Relaxed structures from a DFT study of an O vacancy in amorphous In-Ga oxide (In:Ga = 1:5)

They can include metastable forms and reference structures, such as a clean host or a free molecule. Learned potentials proposed many of the starting structures, and made any amorphous part.

A periodic cell (Ga60In12O107, charge +2), relaxed in r2SCAN:
179
Lattice="12.9808 0 0 0 12.9808 0 0 0 12.9808" pbc="T T T"
O 6.221 9.778 0.108
O 12.841 11.894 0.086
O 10.614 8.328 0.481
Ga 0.704 7.455 0.557
O 8.458 0.711 0.713
O 2.121 3.779 0.73
O 4.495 2.1 0.75
O 2.527 7.335 0.786
O 12.323 4.279 0.93
O 0.509 1.756 0.988
Ga 3.959 3.829 1.033
Ga 5.943 6.224 1.043
O 9.135 10.827 0.994
O 7.731 3.777 1.152
Ga 12.738 0.139 1.434
Ga 5.082 0.354 1.721
In 10.835 2.782 1.74
In 10.75 6.508 1.667
O 5.194 7.791 1.685
O 1.456 10.385 1.742
O 10.98 0.597 1.831
Ga 7.699 2.013 1.762
Ga 10.125 9.496 1.815
Ga 9.466 12.493 1.779
Ga 5.753 9.71 1.892
O 7.535 6.241 1.99
O 12.762 7.058 2.049
Ga 0.739 3.465 2.124
O 4.769 5.073 2.132
O 5.915 11.677 2.201
Ga 3.446 8 2.274
O 3.96 9.806 2.437
O 10.206 4.747 2.61
O 3.433 12.926 2.572
O 6.314 1.35 2.765
Ga 2.787 11.163 2.818
Ga 8.178 4.651 2.918
O 11.03 10.697 2.863
O 8.999 2.509 3.042
O 9.84 8.019 3.015
O 0.493 12.663 3.033
O 7.033 9.586 3.298
O 12.211 2.723 3.356
O 2.066 2.775 3.391
O 8.655 12.187 3.449
O 0.671 4.947 3.499
In 12.968 10.462 3.507
In 7.68 7.598 3.638
Ga 6.974 11.487 3.664
Ga 3 1.257 3.846
O 6.595 3.951 3.838
Ga 0.734 6.91 3.763
O 2.524 7.446 3.771
Ga 5.192 5.167 3.946
O 12.68 8.416 4.292
O 1.87 10.528 4.285
In 12.48 0.828 4.44
In 11.477 4.495 4.383
O 8.475 5.782 4.351
Ga 6.227 2.284 4.519
O 5.79 6.826 4.473
Ga 10.91 8.056 4.645
O 4.405 2.131 4.69
Ga 2.018 4.242 4.728
Ga 9.291 1.96 4.793
In 10.101 11.521 4.867
O 10.511 0.668 4.995
O 3.694 5.075 5.034
O 12.194 11.597 5.241
O 2.851 12.949 5.207
O 11.019 6.35 5.347
O 6.169 12.086 5.262
O 10.04 9.428 5.444
O 7.652 1.513 5.457
O 9.832 3.599 5.571
O 1.182 6.002 5.663
O 3.961 10.355 5.948
Ga 4.426 12.19 5.923
In 3.005 7.06 5.976
O 7.971 7.786 5.958
Ga 2.141 10.28 6.053
O 2.178 3.057 6.169
O 0.369 1.094 6.28
O 12.312 3.954 6.296
In 9.027 5.748 6.288
Ga 6.264 7.075 6.255
Ga 4.038 2.758 6.531
O 5.941 3.013 6.54
O 8.753 11.332 6.521
Ga 8.556 9.414 6.636
O 1.589 8.647 6.653
Ga 2.044 0.468 6.899
O 4.753 7.864 6.87
Ga 0.042 5.536 7.047
Ga 6.998 11.743 6.989
Ga 12.632 11.686 7.013
O 3.998 0.941 7.221
O 6.975 5.644 7.16
O 1.492 11.641 7.182
Ga 7.483 1.955 7.31
Ga 10.618 3.384 7.312
O 6.769 9.869 7.327
Ga 0.586 2.713 7.364
Ga 4.889 9.669 7.471
O 9.391 1.948 7.648
O 12.131 9.978 7.699
O 5.092 11.664 7.719
Ga 0.173 8.479 7.841
O 4.082 3.97 8.034
Ga 5.947 4.373 8.018
O 10.11 5.074 7.998
O 12.217 6.857 8.035
O 7.029 0.301 8.099
O 11.442 12.514 8.117
O 2.66 6.592 8.156
O 0.921 4.392 8.271
O 9.307 9.114 8.343
O 1.693 1.553 8.44
O 11.909 2.503 8.391
Ga 2.613 4.848 8.747
Ga 4.617 0.121 8.772
Ga 10.297 0.816 8.809
O 7.125 3.109 8.753
O 3.541 9.504 8.831
In 10.485 10.761 8.804
Ga 10.899 6.106 9.429
Ga 2.75 7.923 9.386
O 9.21 12.344 9.494
O 3.022 12.43 9.493
O 0.962 8.557 9.553
Ga 8.307 8.437 9.676
O 5.782 5.266 9.756
O 6.609 7.9 9.914
Ga 7.414 12.952 9.961
Ga 1.744 0.661 10.052
O 9.017 6.702 10.15
Ga 11.951 2.855 10.212
Ga 3.133 10.739 10.206
O 5.491 0.46 10.307
O 10.509 1.754 10.416
Ga 7.101 2.948 10.548
O 0.038 0.548 10.606
O 11.513 4.718 10.572
O 2.844 4.847 10.578
Ga 7.2 6.117 10.639
O 11.405 7.547 10.652
O 11.614 10.53 10.659
Ga 12.648 8.928 10.823
Ga 4.606 4.533 10.947
O 7.919 1.409 11.05
O 3.485 7.56 11.056
O 4.666 10.362 11.106
O 5.371 2.908 11.229
O 7.311 11.547 11.163
O 7.891 4.433 11.26
O 8.984 9.068 11.278
O 1.7 10.864 11.289
O 0.373 3.181 11.382
Ga 12.095 12.213 11.399
O 2.718 1.458 11.499
In 5.404 8.43 11.596
Ga 4.588 1.333 11.887
Ga 9.961 7.561 11.86
In 9.146 10.984 11.913
Ga 9.52 1.29 12.004
Ga 12.625 4.74 12.13
Ga 2.731 6.189 12.117
O 10.396 12.623 12.084
O 0.825 6.168 12.171
Ga 5.801 11.33 12.172
O 6.458 6.711 12.288
Ga 1.53 2.375 12.572
O 0.258 8.941 12.566
O 4.279 5.184 12.673
O 10.031 2.897 12.805
Ga 8.889 4.366 12.771
O 9.872 5.914 12.815
O 5.037 12.802 12.9
Ga 1.137 10.543 12.961

A periodic cell (Ga60In12O107, charge +2), relaxed in HSE06:
179
Lattice="12.9808 0 0 0 12.9808 0 0 0 12.9808" pbc="T T T"
O 6.2 9.78 0.109
O 12.828 11.883 0.089
O 10.596 8.33 0.5
Ga 0.7 7.429 0.56
O 8.447 0.722 0.714
O 4.513 2.105 0.734
O 2.127 3.743 0.748
O 2.522 7.344 0.774
O 12.338 4.222 0.926
O 0.535 1.722 1.003
Ga 3.966 3.83 1.008
O 9.141 10.838 1.012
Ga 5.962 6.25 1.065
O 7.757 3.792 1.168
Ga 12.724 0.128 1.438
Ga 5.083 0.356 1.719
In 10.834 2.785 1.741
In 10.721 6.527 1.686
O 5.186 7.799 1.701
O 1.441 10.407 1.75
O 10.968 0.604 1.797
Ga 7.703 2.029 1.767
Ga 10.126 9.506 1.829
Ga 9.449 12.512 1.786
Ga 5.743 9.716 1.896
O 7.55 6.262 2.002
O 12.75 7.012 2.038
Ga 0.742 3.437 2.134
O 4.8 5.067 2.101
O 5.911 11.68 2.207
Ga 3.432 8.012 2.262
O 3.946 9.815 2.419
O 10.218 4.756 2.615
O 3.438 12.932 2.584
O 6.312 1.366 2.756
Ga 2.78 11.171 2.812
Ga 8.184 4.663 2.923
O 11.034 10.688 2.881
O 9.008 2.511 3.043
O 9.831 8.032 3.026
O 0.45 12.659 3.047
O 7.021 9.583 3.297
O 12.201 2.717 3.357
O 2.062 2.76 3.411
O 8.651 12.171 3.448
O 0.673 4.932 3.509
In 12.966 10.471 3.522
In 7.683 7.605 3.65
Ga 6.969 11.481 3.668
O 6.594 3.958 3.835
Ga 0.728 6.899 3.758
O 2.509 7.459 3.755
Ga 3.015 1.26 3.86
Ga 5.194 5.176 3.923
O 12.672 8.413 4.257
O 1.865 10.552 4.286
In 11.482 4.491 4.383
O 8.477 5.787 4.358
In 12.469 0.832 4.451
Ga 6.233 2.294 4.518
O 5.809 6.821 4.465
Ga 10.912 8.061 4.649
O 4.417 2.132 4.703
Ga 2.031 4.238 4.72
Ga 9.298 1.964 4.793
In 10.098 11.513 4.863
O 10.504 0.657 4.969
O 3.685 5.107 4.99
O 2.862 12.961 5.221
O 11.014 6.35 5.331
O 12.179 11.591 5.258
O 6.157 12.086 5.258
O 7.658 1.531 5.455
O 10.047 9.425 5.459
O 9.848 3.596 5.572
O 1.178 6.026 5.652
Ga 4.424 12.192 5.928
In 2.995 7.075 5.955
O 7.971 7.792 5.963
O 3.948 10.366 5.957
Ga 2.133 10.293 6.05
O 2.202 3.083 6.179
Ga 6.265 7.073 6.245
O 0.383 1.136 6.256
O 12.314 3.971 6.293
In 9.034 5.755 6.283
Ga 4.051 2.746 6.548
O 8.723 11.323 6.475
O 5.949 3.004 6.551
O 1.58 8.661 6.646
Ga 8.553 9.421 6.641
O 4.748 7.871 6.832
Ga 2.027 0.474 6.896
Ga 0.05 5.543 7.034
Ga 6.989 11.743 6.981
Ga 12.612 11.653 7.026
O 6.98 5.647 7.146
O 3.982 0.946 7.243
O 1.471 11.652 7.169
Ga 7.489 1.95 7.312
Ga 10.622 3.394 7.316
O 6.755 9.874 7.324
Ga 0.594 2.73 7.359
Ga 4.884 9.668 7.459
O 9.401 1.951 7.649
O 12.125 9.962 7.725
O 5.088 11.674 7.712
Ga 0.179 8.472 7.846
O 4.104 3.988 8.023
Ga 5.969 4.374 8.014
O 10.112 5.088 7.994
O 12.226 6.852 8.032
O 7.04 0.295 8.094
O 2.677 6.606 8.131
O 11.428 12.5 8.119
O 0.939 4.407 8.249
O 1.677 1.547 8.438
O 11.92 2.531 8.389
O 9.284 9.149 8.359
Ga 2.629 4.864 8.713
Ga 4.6 0.108 8.78
Ga 10.282 0.803 8.808
O 7.143 3.113 8.751
O 3.55 9.503 8.831
In 10.496 10.754 8.845
Ga 10.916 6.101 9.435
Ga 2.761 7.922 9.374
O 9.2 12.337 9.479
O 3.012 12.419 9.509
O 0.97 8.535 9.552
Ga 8.323 8.435 9.697
O 5.803 5.259 9.761
O 6.629 7.903 9.949
Ga 7.411 12.954 9.959
Ga 1.741 0.664 10.051
Ga 11.95 2.855 10.208
O 9.024 6.706 10.172
Ga 3.131 10.727 10.216
O 5.489 0.455 10.3
O 10.525 1.737 10.411
Ga 7.102 2.958 10.545
O 2.851 4.87 10.537
O 0.048 0.512 10.612
O 11.529 4.713 10.579
Ga 7.199 6.121 10.662
O 11.415 7.545 10.653
O 11.649 10.521 10.652
Ga 12.669 8.921 10.826
Ga 4.599 4.527 10.924
O 7.928 1.417 11.032
O 3.491 7.564 11.045
O 4.669 10.356 11.101
O 5.366 2.904 11.204
O 7.303 11.562 11.177
O 7.884 4.436 11.281
O 9.02 9.083 11.279
O 1.709 10.8 11.308
O 0.37 3.153 11.387
Ga 12.086 12.201 11.407
O 2.718 1.456 11.497
In 5.399 8.431 11.597
Ga 4.588 1.334 11.884
Ga 9.982 7.564 11.867
In 9.104 10.983 11.949
Ga 9.521 1.286 11.997
Ga 12.641 4.711 12.14
Ga 2.733 6.194 12.096
O 10.372 12.603 12.057
O 0.834 6.14 12.183
Ga 5.784 11.331 12.17
O 6.429 6.711 12.3
Ga 1.53 2.354 12.584
O 4.245 5.165 12.643
O 0.244 8.918 12.58
O 10.022 2.887 12.81
Ga 8.903 4.368 12.775
O 9.879 5.919 12.828
O 5.027 12.801 12.899
Ga 1.114 10.525 12.972

A periodic cell (Ga60In12O107, charge +2), relaxed in r2SCAN:
179
Lattice="12.9808 0 0 0 12.9808 0 0 0 12.9808" pbc="T T T"
Ga 1.093 10.533 0.007
O 6.315 9.802 0.119
O 12.836 11.917 0.094
O 10.594 8.33 0.482
Ga 0.687 7.439 0.557
O 8.467 0.707 0.685
O 2.12 3.831 0.693
O 4.451 2.112 0.761
O 2.509 7.314 0.788
O 12.334 4.277 0.915
O 0.573 1.763 1.006
Ga 5.94 6.205 1.016
O 9.16 10.846 1.007
Ga 3.952 3.846 1.059
O 7.726 3.785 1.107
Ga 12.753 0.161 1.442
O 5.193 7.801 1.588
Ga 5.076 0.365 1.729
Ga 7.703 2.02 1.713
In 10.854 2.805 1.719
In 10.73 6.516 1.655
O 10.99 0.624 1.824
Ga 10.156 9.516 1.818
O 1.445 10.382 1.766
Ga 9.477 12.513 1.782
Ga 5.783 9.711 1.885
O 7.523 6.227 1.983
Ga 0.765 3.503 2.106
O 12.75 7.048 2.055
O 4.743 5.115 2.15
Ga 3.465 7.978 2.248
O 5.893 11.682 2.241
O 3.983 9.781 2.424
O 10.224 4.751 2.597
O 3.422 12.897 2.569
O 6.326 1.374 2.724
Ga 2.81 11.127 2.812
Ga 8.167 4.621 2.889
O 11.072 10.705 2.866
O 8.985 2.546 3.013
O 9.849 8.027 3.014
O 0.507 12.691 3.049
O 12.254 2.74 3.34
O 2.208 2.865 3.332
O 7.05 9.583 3.297
O 8.648 12.197 3.445
O 0.711 4.956 3.5
In 7.715 7.582 3.627
In 0.026 10.476 3.557
Ga 0.751 6.923 3.749
Ga 6.971 11.481 3.693
Ga 2.891 1.244 3.786
O 6.532 3.939 3.809
O 2.543 7.446 3.752
Ga 5.215 5.235 3.956
O 8.454 5.724 4.332
O 12.704 8.426 4.302
O 1.948 10.489 4.32
In 11.495 4.511 4.37
In 12.476 0.844 4.455
Ga 6.208 2.275 4.498
O 5.805 6.901 4.461
Ga 10.927 8.068 4.637
Ga 2.072 4.282 4.731
O 4.495 1.61 4.77
Ga 9.299 1.999 4.765
In 10.091 11.55 4.867
O 10.5 0.689 4.954
O 3.728 5.112 5.05
O 2.602 0.028 5.166
O 12.191 11.62 5.25
O 11.016 6.36 5.322
O 6.18 12.156 5.285
O 7.665 1.595 5.444
O 10.058 9.459 5.411
O 9.868 3.609 5.564
Ga 4.412 12.62 5.65
O 1.209 6.027 5.661
O 8.062 7.729 5.938
In 3.01 7.105 5.974
O 2.253 3.016 6.124
Ga 2.212 10.388 6.114
Ga 6.269 7.223 6.25
O 0.301 1.161 6.307
O 12.345 3.981 6.278
In 9.008 5.75 6.273
O 3.971 10.844 6.253
O 5.85 3.022 6.479
Ga 4.028 2.646 6.643
Ga 8.571 9.422 6.571
O 8.779 11.364 6.557
O 1.65 8.722 6.671
O 4.715 8.018 6.79
Ga 1.94 0.431 6.902
O 6.733 9.789 6.881
Ga 0.061 5.552 7.035
Ga 12.554 11.626 7.037
Ga 6.99 11.713 7.008
O 6.887 5.705 7.115
O 4.043 0.734 7.226
O 1.396 11.65 7.242
Ga 7.498 1.983 7.288
Ga 10.639 3.397 7.312
Ga 0.601 2.738 7.364
Ga 4.924 9.78 7.526
O 9.407 1.969 7.647
O 12.078 9.929 7.707
Ga 0.21 8.493 7.838
O 7.023 0.363 8.042
Ga 5.906 4.416 7.983
O 10.112 5.093 7.982
O 12.245 6.868 8.02
O 4.078 3.874 8.124
O 11.403 12.495 8.142
O 0.968 4.405 8.238
O 2.745 6.575 8.156
O 9.224 9.147 8.323
O 1.759 1.563 8.415
O 11.943 2.552 8.388
O 5.564 11.379 8.351
O 7.121 3.172 8.686
Ga 10.235 0.787 8.807
Ga 2.64 4.845 8.777
In 10.441 10.741 8.839
Ga 4.646 12.89 8.805
O 3.548 9.495 8.883
Ga 10.911 6.121 9.415
Ga 2.784 7.902 9.397
O 9.151 12.33 9.487
O 3.008 12.365 9.519
O 0.984 8.523 9.554
O 5.769 5.293 9.74
Ga 8.286 8.458 9.688
O 6.583 7.943 9.922
Ga 7.344 12.941 9.917
Ga 1.775 0.663 10.038
O 9.01 6.729 10.139
Ga 11.951 2.848 10.206
O 5.465 0.531 10.295
Ga 3.081 10.682 10.265
O 10.518 1.738 10.392
Ga 7.11 2.953 10.487
O 0.067 0.545 10.59
O 11.514 4.723 10.556
O 2.853 4.83 10.61
Ga 7.201 6.127 10.615
O 11.414 7.563 10.633
O 11.64 10.534 10.639
Ga 12.678 8.945 10.819
O 7.926 1.411 10.985
Ga 4.63 4.548 10.962
O 3.5 7.53 11.072
O 7.917 4.436 11.199
O 7.256 11.558 11.154
O 5.421 2.943 11.267
O 9.02 9.109 11.252
O 4.52 10.327 11.321
O 1.594 10.8 11.28
O 0.367 3.177 11.38
Ga 12.11 12.212 11.383
O 2.735 1.476 11.48
In 5.405 8.426 11.652
Ga 9.972 7.582 11.842
Ga 4.606 1.36 11.876
In 9.079 11.018 11.933
Ga 9.514 1.286 11.969
Ga 12.622 4.744 12.113
Ga 2.731 6.173 12.134
O 10.394 12.618 12.051
O 0.817 6.171 12.158
Ga 5.776 11.331 12.199
O 6.496 6.707 12.274
Ga 1.552 2.391 12.56
O 0.216 8.93 12.594
Ga 8.894 4.37 12.724
O 4.313 5.2 12.692
O 10.029 2.893 12.783
O 9.879 5.919 12.789
O 5.067 12.838 12.909

A periodic cell (Ga60In12O107, charge +2), relaxed in HSE06:
179
Lattice="12.9808 0 0 0 12.9808 0 0 0 12.9808" pbc="T T T"
Ga 1.074 10.518 0.012
O 6.279 9.799 0.123
O 12.831 11.912 0.089
O 10.581 8.329 0.497
Ga 0.685 7.422 0.559
O 8.46 0.719 0.692
O 4.473 2.117 0.745
O 2.123 3.791 0.713
O 2.507 7.334 0.774
O 12.347 4.229 0.912
O 0.585 1.732 1.017
Ga 3.958 3.848 1.028
Ga 5.958 6.233 1.043
O 9.168 10.854 1.014
O 7.751 3.795 1.126
Ga 12.738 0.148 1.445
O 5.188 7.805 1.634
Ga 5.079 0.363 1.729
Ga 7.707 2.033 1.723
In 10.851 2.806 1.722
In 10.708 6.53 1.671
O 10.978 0.626 1.8
Ga 10.154 9.521 1.826
O 1.429 10.404 1.769
Ga 9.461 12.525 1.786
Ga 5.77 9.714 1.896
O 7.54 6.243 1.996
O 12.741 7.009 2.044
Ga 0.764 3.477 2.116
O 4.777 5.102 2.119
Ga 3.448 7.995 2.239
O 5.889 11.682 2.251
O 3.963 9.796 2.405
O 10.236 4.757 2.6
O 3.425 12.906 2.578
O 6.323 1.384 2.719
Ga 2.797 11.14 2.806
Ga 8.175 4.629 2.899
O 11.072 10.692 2.88
O 8.993 2.549 3.02
O 9.839 8.036 3.02
O 0.465 12.683 3.06
O 12.241 2.734 3.341
O 7.037 9.58 3.302
O 2.196 2.851 3.352
O 8.645 12.176 3.443
O 0.709 4.943 3.51
In 7.715 7.585 3.639
In 0.019 10.481 3.566
Ga 0.743 6.912 3.743
O 2.526 7.458 3.738
Ga 6.965 11.474 3.7
Ga 2.914 1.251 3.8
O 6.533 3.943 3.812
Ga 5.216 5.238 3.935
O 8.459 5.728 4.34
O 12.694 8.422 4.269
O 1.937 10.513 4.317
In 11.497 4.507 4.37
In 12.461 0.844 4.458
Ga 6.215 2.28 4.503
O 5.824 6.887 4.459
Ga 10.926 8.072 4.636
Ga 2.08 4.278 4.724
O 4.509 1.613 4.782
Ga 9.305 2.002 4.77
O 10.49 0.676 4.931
In 10.085 11.54 4.864
O 3.719 5.136 5.01
O 2.617 0.04 5.176
O 11.013 6.36 5.307
O 12.173 11.612 5.261
O 6.171 12.148 5.289
O 7.671 1.609 5.449
O 10.059 9.454 5.421
O 9.882 3.605 5.567
O 1.208 6.045 5.65
Ga 4.414 12.622 5.672
O 8.059 7.733 5.944
In 3.001 7.119 5.954
O 2.276 3.031 6.129
Ga 2.203 10.399 6.107
Ga 6.268 7.215 6.245
O 3.961 10.843 6.246
O 0.308 1.194 6.282
O 12.345 3.995 6.275
In 9.015 5.762 6.271
O 5.859 3.018 6.49
O 8.758 11.355 6.524
Ga 8.57 9.424 6.581
Ga 4.041 2.64 6.655
O 1.641 8.734 6.662
O 4.711 8.022 6.757
Ga 1.92 0.439 6.889
O 6.732 9.785 6.905
Ga 0.069 5.559 7.02
Ga 12.539 11.605 7.042
Ga 6.986 11.71 7.007
O 6.894 5.707 7.112
O 4.048 0.74 7.238
O 1.379 11.661 7.223
Ga 7.505 1.977 7.296
Ga 10.642 3.408 7.316
Ga 0.606 2.752 7.356
Ga 4.918 9.782 7.509
O 9.417 1.973 7.652
O 12.077 9.921 7.726
Ga 0.214 8.49 7.839
O 7.041 0.356 8.047
Ga 5.926 4.415 7.983
O 10.116 5.109 7.978
O 12.255 6.864 8.016
O 4.096 3.891 8.115
O 2.755 6.591 8.132
O 11.388 12.483 8.137
O 0.986 4.418 8.212
O 9.213 9.173 8.339
O 5.549 11.391 8.326
O 1.75 1.557 8.404
O 11.954 2.581 8.387
O 7.132 3.171 8.689
Ga 2.654 4.862 8.743
Ga 10.223 0.777 8.808
Ga 4.638 12.886 8.814
O 3.55 9.497 8.875
In 10.451 10.736 8.867
Ga 10.93 6.119 9.42
Ga 2.79 7.905 9.381
O 0.988 8.508 9.548
O 9.148 12.322 9.481
O 3.003 12.362 9.53
O 5.787 5.285 9.748
Ga 8.306 8.452 9.705
Ga 7.347 12.945 9.923
Ga 1.774 0.668 10.032
O 6.607 7.939 9.954
Ga 11.949 2.853 10.203
O 9.017 6.73 10.165
O 5.466 0.521 10.298
Ga 3.084 10.677 10.265
O 10.533 1.726 10.389
Ga 7.106 2.964 10.491
O 0.076 0.513 10.585
O 11.532 4.722 10.563
O 2.855 4.859 10.569
Ga 7.198 6.13 10.641
O 11.423 7.564 10.632
O 11.665 10.53 10.632
Ga 12.697 8.944 10.82
Ga 4.616 4.542 10.94
O 7.935 1.423 10.974
O 3.504 7.542 11.057
O 5.406 2.938 11.24
O 7.904 4.439 11.226
O 7.259 11.576 11.177
O 9.049 9.12 11.255
O 4.543 10.328 11.288
O 1.611 10.74 11.294
O 0.364 3.152 11.385
Ga 12.102 12.207 11.386
O 2.731 1.472 11.48
In 5.401 8.432 11.641
Ga 9.991 7.583 11.848
Ga 4.603 1.358 11.877
Ga 9.515 1.285 11.965
In 9.059 11.015 11.955
O 10.377 12.606 12.031
Ga 12.641 4.719 12.123
Ga 2.733 6.187 12.111
O 0.828 6.148 12.172
Ga 5.767 11.332 12.198
O 6.459 6.709 12.29
Ga 1.546 2.369 12.572
O 0.202 8.912 12.603
Ga 8.906 4.372 12.733
O 4.272 5.185 12.662
O 10.022 2.886 12.789
O 9.884 5.924 12.804
O 5.053 12.832 12.912

A periodic cell (Ga60In12O107, charge +2), relaxed in r2SCAN:
179
Lattice="12.9808 0 0 0 12.9808 0 0 0 12.9808" pbc="T T T"
O 6.343 9.798 0.128
Ga 1.123 10.575 0.052
O 12.911 12.001 0.15
O 10.672 8.316 0.486
Ga 0.733 7.464 0.577
O 8.565 0.712 0.718
O 2.144 3.893 0.679
O 4.439 2.108 0.782
O 2.551 7.303 0.805
O 0.525 1.888 0.948
O 12.332 4.392 0.926
Ga 5.958 6.187 1.002
O 9.251 10.844 1.007
Ga 3.971 3.847 1.085
O 7.755 3.763 1.111
Ga 12.861 0.256 1.489
In 10.818 6.488 1.645
O 5.244 7.783 1.608
Ga 7.743 2.003 1.729
In 10.877 2.821 1.737
Ga 5.085 0.363 1.756
Ga 10.226 9.5 1.819
O 1.406 10.458 1.836
Ga 9.569 12.502 1.797
Ga 5.814 9.701 1.891
O 11.092 0.606 1.96
O 7.534 6.205 1.982
Ga 0.783 3.572 2.093
O 12.808 7.107 2.095
O 4.746 5.125 2.172
O 5.916 11.666 2.249
Ga 3.523 7.915 2.272
O 3.999 9.735 2.405
O 10.226 4.762 2.61
O 3.455 12.824 2.572
O 6.36 1.352 2.724
Ga 2.86 11.066 2.84
Ga 8.178 4.618 2.896
O 11.165 10.688 2.861
O 9.017 2.541 3.029
O 9.889 8.014 3.01
O 0.785 0.133 3.11
O 2.203 2.837 3.294
O 7.078 9.574 3.302
O 12.245 2.802 3.361
O 8.7 12.168 3.44
O 0.767 4.965 3.505
Ga 2.504 1.055 3.639
In 7.729 7.571 3.617
In 0.052 10.332 3.633
Ga 7.005 11.478 3.695
O 6.547 3.921 3.807
Ga 0.794 6.9 3.799
O 2.575 7.462 3.781
Ga 5.24 5.224 3.976
O 8.454 5.721 4.345
In 11.469 4.529 4.401
O 12.711 8.37 4.389
O 1.963 10.508 4.356
In 12.424 0.92 4.497
Ga 6.194 2.252 4.49
O 5.82 6.897 4.474
Ga 2.115 4.225 4.701
Ga 10.91 8.045 4.657
O 4.497 1.604 4.794
Ga 9.285 2.013 4.792
In 10.116 11.557 4.889
O 10.479 0.699 5.021
O 3.742 5.09 5.056
O 2.602 0.036 5.188
O 12.242 11.669 5.194
O 6.21 12.161 5.276
O 10.996 6.355 5.362
O 10.083 9.471 5.415
O 7.657 1.591 5.455
O 9.86 3.619 5.589
Ga 4.441 12.729 5.59
O 1.212 6.062 5.671
O 8.083 7.745 5.941
In 3.022 7.11 6.002
O 2.243 3.021 6.134
Ga 2.262 10.434 6.158
O 0.3 1.162 6.341
O 12.347 4.002 6.295
In 8.986 5.753 6.297
Ga 6.283 7.254 6.258
O 4.013 10.907 6.254
O 5.881 3.055 6.501
Ga 4.051 2.653 6.59
Ga 8.591 9.435 6.586
O 8.801 11.373 6.571
O 1.683 8.76 6.691
O 4.725 8.046 6.793
Ga 1.977 0.466 6.918
O 6.752 9.798 6.882
Ga 0.075 5.577 7.045
Ga 7.002 11.729 7.003
Ga 12.587 11.694 7.008
O 6.891 5.735 7.138
O 4.057 0.758 7.24
Ga 7.495 2.003 7.299
Ga 10.643 3.421 7.334
O 1.418 11.686 7.27
Ga 0.613 2.759 7.379
Ga 4.941 9.816 7.523
O 9.41 1.996 7.67
O 12.109 9.982 7.677
Ga 0.232 8.537 7.844
Ga 5.91 4.424 7.989
O 10.119 5.117 7.996
O 12.265 6.906 8.029
O 7.058 0.372 8.056
O 4.08 3.893 8.1
O 11.405 12.528 8.109
O 2.753 6.594 8.179
O 0.978 4.431 8.252
O 9.258 9.175 8.339
O 1.772 1.592 8.432
O 11.951 2.575 8.401
O 5.602 11.391 8.373
O 7.131 3.186 8.707
Ga 10.254 0.814 8.817
Ga 2.659 4.854 8.787
In 10.488 10.769 8.84
Ga 4.678 12.908 8.803
O 3.567 9.524 8.896
Ga 10.924 6.16 9.414
Ga 2.799 7.932 9.409
O 9.197 12.345 9.528
O 3.041 12.388 9.533
O 1.002 8.576 9.567
O 5.788 5.305 9.749
Ga 8.32 8.484 9.705
O 6.618 7.956 9.921
Ga 7.369 12.951 9.933
Ga 1.805 0.684 10.046
O 9.042 6.751 10.145
Ga 11.961 2.892 10.213
O 5.494 0.546 10.303
Ga 3.116 10.711 10.288
O 10.545 1.761 10.405
Ga 7.136 2.959 10.504
O 0.098 0.576 10.606
O 2.885 4.834 10.627
O 11.517 4.762 10.559
Ga 7.23 6.136 10.611
O 11.441 7.59 10.649
O 11.682 10.573 10.668
Ga 12.702 8.967 10.849
O 7.955 1.419 11.014
Ga 4.663 4.555 10.979
O 3.521 7.545 11.082
O 7.948 4.446 11.206
O 7.299 11.577 11.183
O 5.453 2.953 11.3
O 9.05 9.125 11.276
O 4.565 10.343 11.324
O 1.655 10.866 11.341
O 0.386 3.245 11.366
Ga 12.165 12.25 11.427
O 2.76 1.509 11.487
In 5.436 8.436 11.646
Ga 4.632 1.368 11.892
Ga 9.997 7.593 11.858
In 9.139 11.047 11.93
Ga 9.553 1.305 11.98
Ga 12.63 4.804 12.105
Ga 2.762 6.178 12.144
O 10.454 12.649 12.1
O 0.842 6.219 12.155
Ga 5.816 11.339 12.221
O 6.53 6.718 12.271
Ga 1.582 2.466 12.529
O 0.272 8.968 12.62
Ga 8.918 4.377 12.736
O 4.359 5.21 12.711
O 10.078 2.91 12.8
O 9.892 5.932 12.8
O 5.111 12.853 12.926
